Relaxed structures: Im-3m K(110) on Fm-3m HfB12(111)

6 cells of K(110) on 5 of HfB12(111), with [1-1-1] along [1-21]; the film is strained by +0.2% and −1.8% in the plane and +0.4% along its normal. The learned potential PET-MAD placed the film on the substrate, for up to three pairs of terminations. DFT then relaxed up to 6 Å on each side of the interface, with the rest of the substrate held and the rest of the film rigid, and the same atoms of each slab alone.

The interface (B180Hf15K24), relaxed in r2SCAN+rVV10:
219
Lattice="0 9.0185 0 -13.0171 -4.5093 0 0 0 38.4" pbc="T T F"
B -11.215 -2.543 6.72
B -9.612 -2.54 6.718
B -13.013 0.581 6.718
B -7.806 0.581 6.718
B -2.599 0.581 6.718
B -12.216 1.969 6.718
B -8.611 1.966 6.72
B -7.009 1.969 6.718
B -3.404 1.966 6.72
B -1.802 1.969 6.718
B -10.41 5.09 6.718
B -5.203 5.09 6.718
B -6.008 6.475 6.72
B -4.405 6.478 6.718
B -0.801 6.475 6.72
Hf -10.42 0.007 7.606
Hf -5.213 0.007 7.606
Hf -0.007 0.007 7.606
Hf -7.817 4.516 7.606
Hf -2.61 4.516 7.606
B -12.149 -2.001 7.968
B -8.678 -2.003 7.97
B -6.942 -2.001 7.968
B -7.809 -0.497 7.969
B -2.602 -0.497 7.969
B -11.282 2.506 7.97
B -9.546 2.508 7.968
B -6.075 2.506 7.97
B -4.339 2.508 7.968
B -0.868 2.506 7.97
B -10.412 4.012 7.969
B -5.205 4.012 7.969
B 0.001 4.012 7.969
B -3.472 7.016 7.97
B -1.735 7.017 7.968
B -12.138 -3.031 9.434
B -11.254 -1.502 9.436
B -9.576 -1.501 9.437
B -6.047 -1.502 9.436
B -4.369 -1.501 9.437
B -12.134 0.025 9.437
B -8.695 0.025 9.435
B -6.928 0.025 9.437
B -3.488 0.025 9.435
B -1.721 0.025 9.437
B -11.295 1.479 9.436
B -9.535 1.478 9.434
B -6.088 1.479 9.436
B -4.328 1.478 9.434
B -0.882 1.479 9.436
B -12.179 3.008 9.437
B -8.65 3.007 9.436
B -6.972 3.008 9.437
B -3.443 3.007 9.436
B -1.765 3.008 9.437
B -11.299 4.534 9.435
B -9.531 4.534 9.437
B -6.092 4.534 9.435
B -4.324 4.534 9.437
B -0.885 4.534 9.435
B -8.692 5.988 9.436
B -6.931 5.987 9.434
B -3.485 5.988 9.436
B -1.724 5.987 9.434
B -0.84 7.517 9.436
B -7.81 -2.523 10.883
B -12.133 -0.992 10.884
B -8.693 -0.992 10.883
B -6.926 -0.992 10.884
B -3.487 -0.992 10.883
B -10.413 1.986 10.883
B -5.206 1.986 10.883
B 0.001 1.986 10.883
B -11.297 3.517 10.883
B -9.53 3.517 10.884
B -6.09 3.517 10.883
B -4.323 3.517 10.884
B -0.883 3.517 10.883
B -2.603 6.496 10.883
B -1.72 8.026 10.884
Hf -10.414 -3.006 11.559
Hf -7.81 1.503 11.559
Hf -2.603 1.503 11.559
Hf -5.207 6.012 11.559
Hf 0 6.012 11.559
B -11.298 -0.51 12.241
B -9.53 -0.51 12.241
B -6.091 -0.51 12.241
B -4.323 -0.51 12.241
B -10.414 1.021 12.241
B -5.207 1.021 12.241
B 0 1.021 12.241
B -12.133 3.999 12.241
B -8.694 3.999 12.241
B -6.926 3.999 12.241
B -3.487 3.999 12.241
B -1.719 3.999 12.241
B -7.81 5.53 12.241
B -2.603 5.53 12.241
B -0.884 8.508 12.241
B -12.133 -2.978 13.685
B -8.694 -2.978 13.685
B -11.298 -1.531 13.685
B -9.53 -1.531 13.685
B -6.091 -1.531 13.685
B -12.182 0 13.685
B -8.646 0 13.685
B -6.975 0 13.685
B -3.439 0 13.685
B -1.768 0 13.685
B -11.298 1.531 13.685
B -9.53 1.531 13.685
B -6.091 1.531 13.685
B -4.323 1.531 13.685
B -0.884 1.531 13.685
B -12.133 2.978 13.685
B -8.694 2.978 13.685
B -6.926 2.978 13.685
B -3.487 2.978 13.685
B -1.719 2.978 13.685
B -11.249 4.509 13.685
B -9.578 4.509 13.685
B -6.042 4.509 13.685
B -4.372 4.509 13.685
B -0.835 4.509 13.685
B -6.926 6.04 13.685
B -3.487 6.041 13.685
B -1.719 6.041 13.685
B -4.323 7.487 13.685
B -0.884 7.487 13.685
B -12.237 -3.871 15.129
B -10.305 -1.013 15.138
B -5.311 -1.016 15.138
B -11.258 0.535 15.145
B -4.362 0.531 15.146
B -2.603 3.548 15.095
B -8.721 4.883 15.137
B -6.891 4.88 15.139
B -3.379 5.155 15.131
B -0.016 8.057 15.096
B -9.483 0.542 15.169
B -6.137 0.54 15.165
B -0.967 0.529 15.158
B -7.809 3.378 15.18
B -1.636 5.028 15.158
Hf -7.808 -1.23 15.832
Hf -10.253 2.824 15.803
Hf -5.36 2.818 15.803
Hf -0.171 2.951 15.788
Hf -2.458 7.488 15.771
B -2.498 2.548 16.427
B -0.141 7.061 16.427
B -11.415 -3.213 16.482
B -10.073 -2.099 16.466
B -12.033 1.244 16.523
B -3.596 1.223 16.532
B -9.773 5.192 16.468
B -5.84 5.188 16.474
B -4.199 5.799 16.488
B -5.536 6.917 16.465
B -1.819 0.93 16.589
B -8.698 0.965 16.622
B -6.924 0.963 16.619
B -0.776 5.418 16.585
B -7.808 2.51 16.663
B -8.711 -2.93 17.544
B -6.914 6.084 17.549
B -11.35 -1.669 17.589
B -12.001 2.849 17.622
B -3.63 2.842 17.649
B -11.146 4.438 17.584
B -4.482 4.431 17.592
B -4.272 7.344 17.606
B -12.207 -0.099 17.666
B -3.414 -0.109 17.692
B -12.184 -3.114 18.016
B -9.55 -1.512 18.008
B -6.073 -1.517 18.002
B -1.739 -0.161 17.994
B -11.227 1.42 18.042
B -1.661 2.86 17.958
B -0.866 4.345 17.998
B -9.501 4.492 18.024
B -6.133 4.502 18.032
B -3.435 5.901 18.026
B -0.943 7.375 17.973
B -8.674 -0.075 18.125
B -6.952 -0.087 18.102
B -4.393 1.405 18.069
B -0.868 1.36 18.139
B -9.549 1.504 18.146
B -6.072 1.516 18.13
B -8.698 3.012 18.197
B -6.923 3.007 18.2
B -1.725 5.865 18.151
K -12.127 -1.049 20.332
K -11.843 3.586 20.311
K -3.467 3.737 20.31
K -7.8 5.911 20.285
K -3.505 -0.939 20.361
K -7.768 1.379 20.629
K -0.936 0.985 24.331
K -0.967 5.507 24.356
K -9.669 -0.734 24.463
K -5.269 2.19 24.496
K -9.614 3.798 24.485
K -5.357 6.69 24.453
K -11.746 -2.283 28.174
K -3.068 -0.78 28.174
K -7.407 0.723 28.174
K -11.746 2.226 28.174
K -3.068 3.729 28.174
K -7.407 5.232 28.174
K -9.575 -0.782 31.933
K -0.897 0.722 31.933
K -5.236 2.225 31.933
K -9.575 3.728 31.933
K -0.897 5.231 31.933
K -5.236 6.734 31.933

The strained slab of Im-3m K(110) alone (K24), relaxed in r2SCAN+rVV10:
24
Lattice="0 9.0185 0 -13.0171 -4.5093 0 0 0 25.6" pbc="T T F"
K -11.804 -2.007 7.203
K -3.123 -0.481 7.195
K -7.468 0.995 7.195
K -11.798 2.497 7.201
K -3.128 4.029 7.196
K -7.474 5.505 7.199
K -9.419 -0.832 10.931
K -0.742 0.665 10.926
K -5.087 2.18 10.936
K -9.424 3.674 10.931
K -0.744 5.173 10.919
K -5.078 6.693 10.926
K -11.59 -2.354 14.646
K -2.912 -0.851 14.646
K -7.251 0.653 14.646
K -11.59 2.156 14.646
K -2.912 3.659 14.646
K -7.251 5.162 14.646
K -9.419 -0.852 18.405
K -0.741 0.651 18.405
K -5.08 2.154 18.405
K -9.419 3.657 18.405
K -0.741 5.16 18.405
K -5.08 6.663 18.405

The interface (B180Hf15K24), relaxed in r2SCAN+rVV10:
219
Lattice="0 9.0185 0 -13.0171 -4.5093 0 0 0 38.4" pbc="T T F"
B -12.498 -3.232 6.714
B -9.041 -0.221 6.704
B -3.834 -0.221 6.704
B -9.895 1.277 6.714
B -4.688 1.277 6.714
B -11.644 4.288 6.704
B -6.437 4.288 6.704
B -1.231 4.288 6.704
B -7.291 5.786 6.714
B -2.084 5.786 6.714
B -9.828 -1.72 7.028
B -11.599 1.313 7.004
B -6.392 1.313 7.004
B -1.185 1.313 7.004
B -12.431 2.789 7.028
B -7.225 2.789 7.028
B -2.018 2.789 7.028
B -8.996 5.823 7.004
B -3.789 5.823 7.004
B -4.621 7.298 7.028
B -11.573 -1.841 7.09
B -6.367 -1.841 7.09
B -12.574 -0.118 7.068
B -7.367 -0.118 7.068
B -2.161 -0.118 7.068
B -8.97 2.669 7.09
B -3.763 2.669 7.09
B -9.971 4.391 7.068
B -4.764 4.391 7.068
B -1.16 7.178 7.09
B -12.982 -2.544 8.332
B -7.775 -2.544 8.332
B -8.68 -0.929 8.336
B -3.473 -0.929 8.336
B -10.379 1.965 8.332
B -5.172 1.965 8.332
B -11.284 3.58 8.336
B -6.077 3.58 8.336
B -0.87 3.58 8.336
B -2.569 6.474 8.332
B -12.164 -1.02 8.472
B -6.957 -1.02 8.472
B -9.561 3.489 8.472
B -4.354 3.489 8.472
B -1.751 7.998 8.472
Hf -10.422 -3.016 9.232
Hf -7.819 1.493 9.232
Hf -2.612 1.493 9.232
Hf -5.215 6.002 9.232
Hf -0.009 6.002 9.232
B -10.413 1.025 9.75
B -5.206 1.025 9.75
B 0 1.025 9.75
B -7.81 5.534 9.75
B -2.603 5.534 9.75
B -11.289 -0.512 9.79
B -9.521 -0.494 9.752
B -6.082 -0.512 9.79
B -4.314 -0.494 9.752
B -12.125 4.015 9.752
B -8.685 3.997 9.79
B -6.918 4.015 9.752
B -3.478 3.997 9.79
B -1.711 4.015 9.752
B -0.875 8.507 9.79
B -12.133 -2.978 11.215
B -8.694 -2.978 11.215
B -11.298 -1.531 11.215
B -9.53 -1.531 11.215
B -6.091 -1.531 11.215
B -12.182 0 11.215
B -8.646 0 11.215
B -6.975 0 11.215
B -3.439 0 11.215
B -1.768 0 11.215
B -11.298 1.531 11.215
B -9.53 1.531 11.215
B -6.091 1.531 11.215
B -4.323 1.531 11.215
B -0.884 1.531 11.215
B -12.133 2.978 11.215
B -8.694 2.978 11.215
B -6.926 2.978 11.215
B -3.487 2.978 11.215
B -1.719 2.978 11.215
B -11.249 4.509 11.215
B -9.578 4.509 11.215
B -6.042 4.509 11.215
B -4.372 4.509 11.215
B -0.835 4.509 11.215
B -6.926 6.04 11.215
B -3.487 6.041 11.215
B -1.719 6.041 11.215
B -4.323 7.487 11.215
B -0.884 7.487 11.215
B -12.133 -3.999 12.659
B -10.414 -1.021 12.659
B -5.207 -1.021 12.659
B -11.298 0.51 12.659
B -9.53 0.51 12.659
B -6.091 0.51 12.659
B -4.323 0.51 12.659
B -0.884 0.51 12.659
B -7.81 3.488 12.659
B -2.603 3.488 12.659
B -8.694 5.02 12.659
B -6.926 5.02 12.659
B -3.487 5.02 12.659
B -1.719 5.02 12.659
B 0 7.998 12.659
Hf -7.81 -1.503 13.341
Hf -10.414 3.006 13.341
Hf -5.207 3.006 13.341
Hf 0 3.006 13.341
Hf -2.603 7.515 13.341
B -11.299 -3.518 14.021
B -10.416 -1.987 14.02
B -12.137 0.991 14.02
B -8.697 0.987 14.02
B -6.928 0.988 14.019
B -3.491 0.989 14.019
B -1.721 0.988 14.018
B -7.812 2.517 14.013
B -2.607 2.517 14.012
B -9.528 5.503 14.022
B -6.096 5.502 14.02
B -4.323 5.502 14.019
B -0.891 5.503 14.022
B -5.21 7.027 14.015
B -0.003 7.031 14.018
B -12.18 -3.01 15.475
B -11.302 -1.475 15.467
B -9.536 -1.478 15.471
B -6.096 -1.491 15.464
B -4.329 -1.487 15.462
B -12.144 -0.022 15.468
B -8.703 -0.027 15.473
B -6.934 -0.035 15.462
B -3.495 -0.036 15.46
B -1.725 -0.023 15.473
B -11.26 1.501 15.469
B -9.586 1.497 15.463
B -6.049 1.491 15.47
B -4.377 1.491 15.469
B -0.837 1.497 15.461
B -12.143 3.034 15.469
B -8.698 3.026 15.457
B -6.932 3.024 15.463
B -3.491 3.02 15.464
B -1.727 3.026 15.456
B -11.304 4.481 15.465
B -9.534 4.482 15.469
B -6.098 4.474 15.455
B -4.327 4.475 15.454
B -0.896 4.478 15.465
B -8.651 6.004 15.477
B -6.979 5.998 15.479
B -3.446 5.999 15.479
B -1.774 6.005 15.476
B -0.891 7.54 15.465
B -11.281 -2.488 16.93
B -9.545 -2.501 16.936
B -7.805 0.495 16.932
B -2.632 0.49 16.93
B -12.166 2.006 16.927
B -8.676 1.993 16.914
B -6.943 2.003 16.928
B -3.491 2 16.931
B -1.759 1.985 16.909
B -10.427 5.021 16.929
B -5.212 5.004 16.911
B -0.024 5.019 16.928
B -6.084 6.505 16.938
B -4.349 6.511 16.934
B -0.885 6.527 16.934
Hf -5.21 -0.005 17.345
Hf -10.434 -0.002 17.363
Hf -7.798 4.478 17.364
Hf -2.629 4.496 17.365
Hf 0 9.01 17.364
B -0.795 2.542 18.11
B -9.621 2.571 18.122
B -5.204 3.896 18.118
B -6.991 -1.979 18.217
B -12.203 -1.936 18.185
B -8.612 -1.934 18.177
B -7.767 -0.554 18.214
B -2.675 -0.547 18.225
B -11.232 2.533 18.186
B -6.037 2.514 18.224
B -4.407 2.494 18.224
B -10.457 3.944 18.179
B -0.021 3.95 18.188
B -3.444 7.041 18.221
B -1.823 7.097 18.165
K -10.313 -2.984 20.345
K -0.126 6.117 20.35
K -5.343 5.349 20.52
K -8.572 1.566 20.564
K -1.907 1.868 20.586
K -5.124 0.077 20.865
K -11.646 -0.519 24.428
K -2.911 5.6 24.419
K -7.345 -1.772 24.519
K -11.511 3.955 24.455
K -7.06 2.766 24.578
K -2.838 1.03 24.778
K -5.055 -0.398 28.27
K -9.394 1.105 28.27
K -0.716 2.608 28.27
K -5.055 4.111 28.27
K -9.394 5.614 28.27
K -0.716 7.117 28.27
K -7.223 -1.903 32.029
K -11.562 -0.4 32.029
K -2.884 1.103 32.029
K -7.223 2.606 32.029
K -11.562 4.109 32.029
K -2.884 5.613 32.029
